Relaxed structures: CdAl4As4S

Biaxial strain was applied to CdAl4As4S in the (10-10) plane. Positive strain is tensile. Indices refer to the conventional cell of the ordered crystal (R3m). The atoms and the rest of the lattice relaxed, so that the only stress is the imposed one.

CdAl4As4S (R3m), relaxed in PBEsol:
{"group": "R3m", "cell": {"a": 4.024, "c": 49.471}, "sites": [["Al", "3a", 0, 0, 0.1995], ["Al", "3a", 0, 0, 0.4008], ["Al", "3a", 0, 0, 0.599], ["Al", "3a", 0, 0, 0.8], ["As", "3a", 0, 0, 0.1496], ["As", "3a", 0, 0, 0.5491], ["As", "3a", 0, 0, 0.7501], ["As", "3a", 0, 0, 0.9483], ["Cd", "3a", 0, 0, 0.0002], ["S", "3a", 0, 0, 0.3548]]}

CdAl4As4S (R3m), -1% biaxial strain in the (10-10) plane, relaxed in PBEsol:
{"group": "Cm", "cell": {"a": 7.023, "b": 3.984, "c": 16.507, "beta": 98.51}, "sites": [["Al", "2a", 0.0997, 0.5, 0.7972], ["Al", "2a", 0.2002, 0, 0.5987], ["Al", "2a", 0.3006, 0.5, 0.4003], ["Al", "2a", 0.4012, 0, 0.2026], ["As", "2a", 0.0483, 0.5, 0.6469], ["As", "2a", 0.1487, 0, 0.4486], ["As", "2a", 0.249, 0.5, 0.2501], ["As", "2a", 0.4475, 0.5, 0.8445], ["Cd", "2a", 0.0018, 0, 0.0009], ["S", "2a", 0.3542, 0, 0.064]]}

CdAl4As4S (R3m), -1% biaxial strain in the (10-10) plane, relaxed in r2SCAN:
{"group": "Cm", "cell": {"a": 7.027, "b": 3.988, "c": 16.569, "beta": 98.47}, "sites": [["Al", "2a", 0.0993, 0.5, 0.7963], ["Al", "2a", 0.2001, 0, 0.5984], ["Al", "2a", 0.3007, 0.5, 0.4006], ["Al", "2a", 0.4014, 0, 0.2035], ["As", "2a", 0.0483, 0.5, 0.6465], ["As", "2a", 0.1488, 0, 0.4488], ["As", "2a", 0.2493, 0.5, 0.2509], ["As", "2a", 0.4472, 0.5, 0.8434], ["Cd", "2a", 0.0015, 0, 0], ["S", "2a", 0.3548, 0, 0.0656]]}

CdAl4As4S (R3m), -0.5% biaxial strain in the (10-10) plane, relaxed in PBEsol:
{"group": "Cm", "cell": {"a": 6.996, "b": 4.004, "c": 16.58, "beta": 98.26}, "sites": [["Al", "2a", 0.0993, 0.5, 0.797], ["Al", "2a", 0.1999, 0, 0.5986], ["Al", "2a", 0.3003, 0.5, 0.4002], ["Al", "2a", 0.401, 0, 0.2024], ["As", "2a", 0.0487, 0.5, 0.6471], ["As", "2a", 0.1492, 0, 0.4487], ["As", "2a", 0.2496, 0.5, 0.2503], ["As", "2a", 0.4479, 0.5, 0.8447], ["Cd", "2a", 0.001, 0, 0.0007], ["S", "2a", 0.3545, 0, 0.0642]]}

CdAl4As4S (R3m), -0.5% biaxial strain in the (10-10) plane, relaxed in r2SCAN:
{"group": "Cm", "cell": {"a": 7.002, "b": 4.009, "c": 16.643, "beta": 98.23}, "sites": [["Al", "2a", 0.099, 0.5, 0.7961], ["Al", "2a", 0.1997, 0, 0.5982], ["Al", "2a", 0.3004, 0.5, 0.4005], ["Al", "2a", 0.4012, 0, 0.2033], ["As", "2a", 0.0486, 0.5, 0.6466], ["As", "2a", 0.1493, 0, 0.4489], ["As", "2a", 0.2499, 0.5, 0.2511], ["As", "2a", 0.4475, 0.5, 0.8436], ["Cd", "2a", 0.0007, 0, 0.9998], ["S", "2a", 0.355, 0, 0.0658]]}

CdAl4As4S (R3m), +0.5% biaxial strain in the (10-10) plane, relaxed in PBEsol:
{"group": "Cm", "cell": {"a": 6.944, "b": 4.044, "c": 16.726, "beta": 97.78}, "sites": [["Al", "2a", 0.0994, 0.5, 0.7978], ["Al", "2a", 0.2003, 0, 0.6001], ["Al", "2a", 0.3009, 0.5, 0.4017], ["Al", "2a", 0.4014, 0, 0.2033], ["As", "2a", 0.0514, 0, 0.1551], ["As", "2a", 0.2493, 0, 0.7494], ["As", "2a", 0.35, 0.5, 0.551], ["As", "2a", 0.4506, 0, 0.3527], ["Cd", "2a", 0.0005, 0, 0.9996], ["S", "2a", 0.1448, 0.5, 0.9353]]}

CdAl4As4S (R3m), +0.5% biaxial strain in the (10-10) plane, relaxed in r2SCAN:
{"group": "Cm", "cell": {"a": 6.954, "b": 4.049, "c": 16.791, "beta": 97.77}, "sites": [["Al", "2a", 0.0991, 0.5, 0.7969], ["Al", "2a", 0.2001, 0, 0.5998], ["Al", "2a", 0.301, 0.5, 0.402], ["Al", "2a", 0.4017, 0, 0.2042], ["As", "2a", 0.0518, 0, 0.1562], ["As", "2a", 0.2491, 0, 0.7486], ["As", "2a", 0.3499, 0.5, 0.5509], ["As", "2a", 0.4508, 0, 0.3532], ["Cd", "2a", 0.0009, 0, 0.0005], ["S", "2a", 0.1443, 0.5, 0.9337]]}

CdAl4As4S (R3m), +1% biaxial strain in the (10-10) plane, relaxed in PBEsol:
{"group": "Cm", "cell": {"a": 6.918, "b": 4.064, "c": 16.8, "beta": 97.53}, "sites": [["Al", "2a", 0.0996, 0.5, 0.7979], ["Al", "2a", 0.2006, 0, 0.6002], ["Al", "2a", 0.3013, 0.5, 0.4019], ["Al", "2a", 0.4019, 0, 0.2034], ["As", "2a", 0.0511, 0, 0.1549], ["As", "2a", 0.2488, 0, 0.7493], ["As", "2a", 0.3495, 0.5, 0.5509], ["As", "2a", 0.4503, 0, 0.3526], ["Cd", "2a", 0.0012, 0, 0.9998], ["S", "2a", 0.1444, 0.5, 0.9351]]}

CdAl4As4S (R3m), +1% biaxial strain in the (10-10) plane, other dimensions held, relaxed in PBEsol:
{"group": "Cm", "cell": {"a": 6.969, "b": 4.064, "c": 16.816, "beta": 97.94}, "sites": [["Al", "2a", 0.0998, 0.5, 0.7979], ["Al", "2a", 0.2005, 0, 0.6001], ["Al", "2a", 0.3009, 0.5, 0.4018], ["Al", "2a", 0.4011, 0, 0.2033], ["As", "2a", 0.0508, 0, 0.155], ["As", "2a", 0.2494, 0, 0.7494], ["As", "2a", 0.3498, 0.5, 0.551], ["As", "2a", 0.4502, 0, 0.3527], ["Cd", "2a", 0.0012, 0, 0.9996], ["S", "2a", 0.145, 0.5, 0.9352]]}

CdAl4As4S (R3m), +1% biaxial strain in the (10-10) plane, other dimensions held, relaxed in r2SCAN:
{"group": "Cm", "cell": {"a": 6.978, "b": 4.069, "c": 16.881, "beta": 97.92}, "sites": [["Al", "2a", 0.0995, 0.5, 0.797], ["Al", "2a", 0.2003, 0, 0.5998], ["Al", "2a", 0.3009, 0.5, 0.4021], ["Al", "2a", 0.4013, 0, 0.2043], ["As", "2a", 0.0511, 0, 0.1562], ["As", "2a", 0.2492, 0, 0.7486], ["As", "2a", 0.3498, 0.5, 0.5509], ["As", "2a", 0.4504, 0, 0.3532], ["Cd", "2a", 0.0016, 0, 0.0005], ["S", "2a", 0.1445, 0.5, 0.9336]]}
